Relaxed structures: InAs/In0.25Al0.75As0.3125Sb0.6875 on InP(001)

Each layer is strained to the substrate's lattice, and an alloy is one quasirandom cell.

Bulk In0.25Al0.75As0.3125Sb0.6875, strained in its (001) plane (12 Al, 5 As, 4 In and 11 Sb atoms), relaxed in r2SCAN+rVV10:
32
Lattice="8.3226 0 0 0 8.3226 0 0 0 12.6157" pbc="T T T"
Al 4.095 4.174 0.559
Al 0.072 4.303 0.632
Al 4.183 8.3 0.669
In 8.277 8.224 0.778
Sb 6.231 4.176 2.1
As 6.102 8.302 2.181
Sb 2.102 4.19 2.303
Sb 2.185 8.308 2.395
In 6.226 1.998 3.833
Al 2.088 2.107 3.931
Al 2.098 6.225 3.944
In 6.203 6.316 3.861
Sb 0.063 2.04 5.598
Sb 4.094 2.051 5.616
Sb 0.069 6.277 5.581
Sb 4.075 6.271 5.604
Al 0.031 4.167 7.147
Al 4.146 4.181 7.13
Al 0.151 8.309 7.267
Al 4.034 8.298 7.252
Sb 6.229 4.279 8.681
Sb 6.241 8.219 8.688
Sb 2.113 4.163 8.778
As 2.11 8.291 8.801
Al 2.2 1.965 10.249
In 6.128 2.092 10.326
Al 2.106 6.326 10.326
Al 6.228 6.244 10.42
As 0.03 6.21 11.709
Sb 0.113 2.135 11.803
As 4.137 6.274 11.801
As 4.035 2.037 11.889

A superlattice of the two layers (17 Al, 30 As, 31 In and 18 Sb atoms), relaxed in r2SCAN:
96
Lattice="8.3226 0 0 0 8.3226 0 0 0 37.8443" pbc="T T T"
In 0.011 0.006 0.832
In 8.303 4.156 0.808
In 4.141 0.033 0.867
In 4.166 4.135 0.893
As 2.065 0.009 2.433
As 6.247 0.012 2.398
As 2.05 4.154 2.408
As 6.259 4.153 2.424
In 2.065 2.09 3.998
In 6.248 2.074 3.993
In 2.072 6.235 3.981
In 6.243 6.251 3.975
As 4.16 6.241 5.543
As 4.158 2.083 5.551
As 8.317 2.081 5.57
As 8.317 6.243 5.551
In 4.162 4.164 7.12
In 8.319 4.167 7.126
In 4.159 8.322 7.117
In 8.321 8.318 7.124
As 2.08 4.164 8.689
As 6.24 4.163 8.691
As 2.079 8.321 8.686
As 6.241 8.321 8.687
In 2.076 2.078 10.254
In 6.249 2.08 10.255
In 2.078 6.245 10.257
In 6.246 6.244 10.258
As 0.001 2.081 11.833
As 4.163 2.072 11.81
As 0.001 6.241 11.832
As 4.162 6.251 11.816
In 4.173 0.002 13.391
In 0.009 4.163 13.407
In 4.158 4.16 13.36
In 8.318 8.321 13.403
As 6.221 4.163 14.938
As 6.24 -0.001 14.979
As 2.108 4.16 14.957
As 2.091 8.322 14.954
In 2.112 2.075 16.52
In 6.222 2.1 16.523
In 2.116 6.246 16.522
In 6.22 6.224 16.529
As 0.008 2.157 18.049
As 0.011 6.168 18.057
As 4.166 2.062 18.151
As 4.164 6.257 18.163
Al 0.033 4.157 19.435
Al 4.22 0.005 19.532
In 8.285 0.005 19.545
Al 4.151 4.154 19.47
As 6.146 0.003 21.011
Sb 6.265 4.152 20.994
Sb 2.078 4.142 21.097
Sb 2.177 0.019 21.188
In 6.23 1.98 22.698
Al 2.072 6.219 22.69
In 6.241 6.336 22.675
Al 2.092 2.105 22.762
Sb 4.06 6.273 24.349
Sb 0.076 2.037 24.425
Sb 4.089 2.049 24.441
Sb 0.094 6.279 24.385
Al 0.035 4.172 25.942
Al 4.143 4.202 25.906
Al 4.029 8.277 26.028
Al 0.16 8.303 26.065
Sb 6.225 4.285 27.454
Sb 6.238 8.212 27.456
Sb 2.117 4.169 27.555
As 2.115 8.286 27.575
Al 2.198 1.962 29.005
In 6.123 2.089 29.089
Al 2.103 6.331 29.087
Al 6.224 6.247 29.185
As 0.031 6.221 30.455
As 4.128 6.279 30.544
As 4.024 2.034 30.638
Sb 0.116 2.128 30.558
Al 4.072 4.179 31.895
Al 0.089 4.313 31.975
Al 4.17 8.296 32.023
In 8.283 8.218 32.153
Sb 6.222 4.181 33.38
As 6.088 8.293 33.52
Sb 2.104 4.214 33.66
Sb 2.194 8.291 33.772
In 6.21 2.027 35.111
In 6.162 6.282 35.165
Al 2.085 2.117 35.262
Al 2.113 6.22 35.35
Sb 0.028 2.068 36.85
Sb 4.108 2.097 36.894
Sb 0.009 6.256 36.869
Sb 4.111 6.233 36.987
